Relaxed structures: Fm-3m CsF(100) on F-43m CdS(100)

2 cells of CsF(100) on 2 of CdS(100), with [010] along [001]; the film is strained by −1.5% and −1.5% in the plane and +0.9% along its normal. The learned potential PET-MAD placed the film on the substrate, for up to three pairs of terminations. DFT then relaxed up to 6 Å on each side of the interface, with the rest of the substrate held and the rest of the film rigid, and the same atoms of each slab alone.

The interface (16 Cd, 14 Cs, 14 F and 16 S atoms), relaxed in r2SCAN+rVV10:
60
Lattice="4.1451 4.1451 0 -4.1451 4.1451 0 0 0 56" pbc="T T F"
Cd 0.002 8.282 6.965
S -1.817 4.143 7.165
S 1.823 4.144 7.169
Cd -2.072 2.071 8.659
Cd -2.072 6.214 8.656
S 0.001 2.061 10.141
S 0 6.23 10.141
Cd 0 0 11.591
Cd 0 4.145 11.591
S -2.072 4.145 13.056
S 2.072 4.145 13.056
Cd -2.072 2.072 14.522
Cd 2.073 2.073 14.522
S 0 2.072 15.987
S 0 6.218 15.987
Cd 0 0 17.453
Cd 0 4.145 17.453
S -2.072 4.145 18.918
S 2.072 4.145 18.918
Cd -2.072 2.072 20.384
Cd 2.072 2.072 20.384
S 0 2.072 21.849
S 0 6.218 21.849
Cd 0 0 23.315
Cd 0 4.145 23.315
S -2.06 4.146 24.771
S 2.061 4.147 24.771
Cd -2.069 2.074 26.238
Cd -2.07 6.219 26.235
S 0.003 1.826 27.735
S 0.002 6.472 27.733
Cd 0.004 4.149 28.242
F 0.01 4.151 30.506
Cs -2.056 2.073 30.868
Cs -2.059 6.227 30.867
F -4.124 4.148 31.26
F -2.057 2.083 33.9
F 2.082 2.09 33.899
Cs 0.01 4.161 33.886
Cs -4.13 4.156 34.039
F 0.017 0.019 36.956
Cs -2.056 2.091 36.956
Cs 2.089 2.091 36.956
F 0.017 4.164 36.956
Cs 0.017 0.019 39.958
F -2.056 2.091 39.958
F 2.089 2.091 39.958
Cs 0.017 4.164 39.958
F 0.017 0.019 42.961
Cs -2.056 2.091 42.961
Cs 2.089 2.091 42.961
F 0.017 4.164 42.961
Cs 0.024 0.027 45.971
F -2.054 2.101 46.047
F 2.091 2.101 46.047
Cs 0.024 4.172 45.971
F 0.013 0.02 48.888
F 0.013 4.165 48.888
Cs -2.058 2.093 49.012
Cs 2.087 2.093 49.012

The strained slab of Fm-3m CsF(100) alone (14 Cs and 14 F atoms), relaxed in r2SCAN+rVV10:
28
Lattice="4.1451 4.1451 0 -4.1451 4.1451 0 0 0 32" pbc="T T F"
Cs -2.059 2.096 6.936
Cs 2.086 2.097 6.936
F 0.012 4.169 7.045
F 0.011 0.024 7.05
F -2.06 2.096 9.913
F 2.083 2.096 9.912
Cs 0.014 0.019 9.995
Cs 0.014 4.166 9.98
F 0.02 0.021 13.008
Cs -2.052 2.093 13.008
Cs 2.093 2.093 13.008
F 0.02 4.166 13.008
Cs 0.02 0.021 16.011
F -2.052 2.093 16.011
F 2.093 2.093 16.011
Cs 0.02 4.166 16.011
F 0.02 0.021 19.013
Cs -2.052 2.093 19.013
Cs 2.093 2.093 19.013
F 0.02 4.166 19.013
Cs 0.027 0.029 22.024
Cs 0.027 4.174 22.024
F -2.051 2.103 22.099
F 2.094 2.103 22.099
F 0.016 0.022 24.941
F 0.016 4.167 24.941
Cs -2.054 2.095 25.064
Cs 2.091 2.095 25.064

The interface (16 Cd, 14 Cs, 14 F and 16 S atoms), relaxed in r2SCAN+rVV10:
60
Lattice="4.1451 4.1451 0 -4.1451 4.1451 0 0 0 60.48" pbc="T T F"
S 1.972 4.136 7.704
Cd 2.097 2.537 9.462
Cd 2.101 5.748 9.451
S 0.008 2.068 10.865
S 0.016 6.221 10.862
Cd -4.126 4.144 12.339
Cd -0.021 4.146 12.334
S -2.072 4.145 13.792
S 2.072 4.145 13.792
Cd -2.072 2.072 15.257
Cd 2.073 2.073 15.257
S 0 2.072 16.723
S 0 6.218 16.723
Cd 0 0 18.188
Cd 0 4.145 18.188
S -2.072 4.145 19.654
S 2.072 4.145 19.654
Cd -2.072 2.072 21.119
Cd 2.072 2.072 21.119
S 0 2.072 22.585
S 0 6.218 22.585
Cd 0 0 24.05
Cd 0 4.145 24.05
S -2.072 4.145 25.516
S 2.072 4.145 25.516
Cd 2.072 2.092 26.981
Cd 2.071 6.201 26.975
S -0.004 2.059 28.453
S 0.001 6.205 28.454
Cd -3.686 4.119 29.868
Cd -0.462 4.118 29.866
S -2.073 4.215 31.614
F -0.046 0.07 34.701
Cs -2.105 2.146 34.665
Cs 2.041 2.143 34.67
F -0.018 4.215 34.703
F -2.102 2.168 37.635
F 2.044 2.156 37.636
Cs -0.033 0.09 37.669
Cs -0.025 4.235 37.668
F -0.021 0.087 40.667
Cs -2.094 2.16 40.667
Cs 2.051 2.16 40.667
F -0.021 4.232 40.667
Cs -0.021 0.087 43.67
F -2.094 2.16 43.67
F 2.051 2.16 43.67
Cs -0.021 4.232 43.67
F -0.021 0.087 46.672
Cs -2.094 2.16 46.672
Cs 2.051 2.16 46.672
F -0.021 4.232 46.672
Cs -0.014 0.095 49.682
Cs -0.014 4.24 49.682
F -2.092 2.169 49.758
F 2.053 2.169 49.758
F -0.025 0.088 52.6
F -0.025 4.233 52.6
Cs -2.096 2.161 52.723
Cs 2.049 2.161 52.723
